Relaxed crystal structures

Ga3AlSe4 (P63mc), relaxed in r2SCAN+D4:
{"group": "P6_3mc", "cell": {"a": 3.754, "c": 32.469}, "sites": [["Ga", "2a", 0, 0, 0], ["Ga", "2a", 0, 0, 0.0749], ["Ga", "2b", "1/3", "2/3", 0.2488], ["Al", "2b", "1/3", "2/3", 0.3254], ["Se", "2a", 0, 0, 0.2129], ["Se", "2a", 0, 0, 0.36], ["Se", "2b", "1/3", "2/3", 0.4643], ["Se", "2b", "1/3", "2/3", 0.6103]]}

HgGa2Se3 (P21/m), relaxed in r2SCAN+D4:
{"group": "P2_1/m", "cell": {"a": 9.143, "b": 3.797, "c": 10.65, "beta": 100.52}, "sites": [["Hg", "2e", 0.02, 0.25, 0.1321], ["Ga", "2e", 0.3776, 0.25, 0.9118], ["Ga", "2e", 0.4482, 0.25, 0.6063], ["Se", "2e", 0.241, 0.25, 0.705], ["Se", "2e", 0.3769, 0.25, 0.3694], ["Se", "2e", 0.6545, 0.25, 0.9479]]}

Ga2Se3 (P21/m), relaxed in r2SCAN+D4:
{"group": "P2_1/m", "cell": {"a": 6.609, "b": 3.812, "c": 10.739, "beta": 95.58}, "sites": [["Ga", "2e", 0.3364, 0.25, 0.9196], ["Ga", "2e", 0.4329, 0.25, 0.6089], ["Se", "2e", 0.1534, 0.25, 0.7244], ["Se", "2e", 0.3305, 0.25, 0.3797], ["Se", "2e", 0.7161, 0.25, 0.941]]}
